Relaxed crystal structures

Tl2VCl5 (P4/mmm), relaxed in r2SCAN+U:
{"group": "P4/mmm", "cell": {"a": 6.962, "c": 4.821}, "sites": [["Tl", "2e", 0, 0.5, 0.5], ["V", "1a", 0, 0, 0], ["Cl", "1b", 0, 0, 0.5], ["Cl", "4j", 0.2403, 0.2403, 0]]}

K2MnVCl6 (R-3), relaxed in r2SCAN+U:
{"group": "R-3", "cell": {"a": 7.084, "c": 17.029}, "sites": [["K", "6c", 0, 0, 0.2498], ["V", "3a", 0, 0, 0], ["Mn", "3b", 0, 0, 0.5], ["Cl", "18f", 0.2224, 0.3315, 0.083]]}

K2CoVCl6 (R-3), relaxed in r2SCAN+U:
{"group": "R-3", "cell": {"a": 7.002, "c": 16.763}, "sites": [["K", "6c", 0, 0, 0.25], ["V", "3a", 0, 0, 0], ["Co", "3b", 0, 0, 0.5], ["Cl", "18f", 0.222, 0.3365, 0.0843]]}

K2MnVCl6 (Fm-3m), relaxed in r2SCAN+U:
{"group": "Fm-3m", "cell": {"a": 10.005}, "sites": [["K", "8c", 0.25, 0.25, 0.25], ["V", "4a", 0, 0, 0], ["Mn", "4b", 0.5, 0.5, 0.5], ["Cl", "24e", 0.249, 0, 0]]}

Tl2MnVCl6 (R-3), relaxed in r2SCAN+U:
{"group": "R-3", "cell": {"a": 7.101, "c": 17.163}, "sites": [["Tl", "6c", 0, 0, 0.2497], ["V", "3a", 0, 0, 0], ["Mn", "3b", 0, 0, 0.5], ["Cl", "18f", 0.2081, 0.3315, 0.083]]}

VBrCl2 (C2/m), relaxed in r2SCAN+U:
{"group": "C2/m", "cell": {"a": 6.121, "b": 10.976, "c": 6.385, "beta": 106.21}, "sites": [["V", "4g", 0, 0.1684, 0], ["Br", "4i", 0.2227, 0, 0.2409], ["Cl", "8j", 0.2394, 0.3234, 0.2164]]}

K2CrVCl6 (I4/m), relaxed in r2SCAN+U:
{"group": "I4/m", "cell": {"a": 6.743, "c": 10.685}, "sites": [["K", "4d", 0, 0.5, 0.25], ["V", "2a", 0, 0, 0], ["Cr", "2b", 0, 0, 0.5], ["Cl", "4e", 0, 0, 0.2342], ["Cl", "8h", 0.3195, 0.1922, 0]]}

LiVCl3 (R3c), relaxed in r2SCAN+U:
{"group": "R3c", "cell": {"a": 6.289, "c": 17.27}, "sites": [["Li", "6a", 0, 0, 0.3], ["V", "6a", 0, 0, -0.0102], ["Cl", "18b", 0.0212, 0.3474, 0.0669]]}

NaVMoCl6 (R3), relaxed in r2SCAN+U:
{"group": "R3", "cell": {"a": 6.52, "c": 17.088}, "sites": [["Na", "3a", 0, 0, 0.3], ["Mo", "3a", 0, 0, -0.0034], ["V", "3a", 0, 0, 0.4957], ["Cl", "9b", 0.034, 0.3332, 0.077], ["Cl", "9b", 0.6582, 0.9523, 0.5763]]}

LiVMoCl6 (R3), relaxed in r2SCAN+U:
{"group": "R3", "cell": {"a": 6.247, "c": 17.177}, "sites": [["Li", "3a", 0, 0, 0.312], ["Mo", "3a", 0, 0, -0.0054], ["V", "3a", 0, 0, 0.4962], ["Cl", "9b", 0.0184, 0.3413, 0.0737], ["Cl", "9b", 0.6577, 0.9867, 0.5758]]}

MgV2Cl6 (R3), relaxed in r2SCAN+U:
{"group": "R3", "cell": {"a": 6.262, "c": 17.375}, "sites": [["Mg", "3a", 0, 0, 0.315], ["V", "3a", 0, 0, -0.004], ["V", "3a", 0, 0, 0.4984], ["Cl", "9b", 0.0261, 0.35, 0.0729], ["Cl", "9b", 0.6562, 0.9893, 0.576]]}

LiVWCl6 (R3), relaxed in r2SCAN+U:
{"group": "R3", "cell": {"a": 6.241, "c": 17.174}, "sites": [["Li", "3a", 0, 0, 0.312], ["W", "3a", 0, 0, -0.0058], ["V", "3a", 0, 0, 0.4959], ["Cl", "9b", 0.0173, 0.3403, 0.0732], ["Cl", "9b", 0.6567, 0.9866, 0.5756]]}

CuVCl3 (R-3c), relaxed in r2SCAN+U:
{"group": "R-3c", "cell": {"a": 6.331, "c": 17.369}, "sites": [["Cu", "6a", 0, 0, 0.25], ["V", "6b", 0, 0, 0], ["Cl", "18e", 0.3531, 0, 0.25]]}

LiVCl3 (R3c), relaxed in r2SCAN:
{"group": "R3c", "cell": {"a": 6.265, "c": 17.198}, "sites": [["Li", "6a", 0, 0, 0.3], ["V", "6a", 0, 0, -0.0107], ["Cl", "18b", 0.0221, 0.3466, 0.0668]]}
